Relaxed crystal structures

Mg5CdS6 (C2/m), relaxed in r2SCAN:
{"group": "C2/m", "cell": {"a": 6.436, "b": 11.143, "c": 6.434, "beta": 109.52}, "sites": [["Mg", "2a", 0, 0, 0], ["Mg", "4g", 0, 0.3349, 0], ["Mg", "4h", 0, 0.1674, 0.5], ["Cd", "2d", 0, 0.5, 0.5], ["S", "4i", 0.244, 0, 0.7561], ["S", "8j", 0.2448, 0.1704, 0.2466]]}
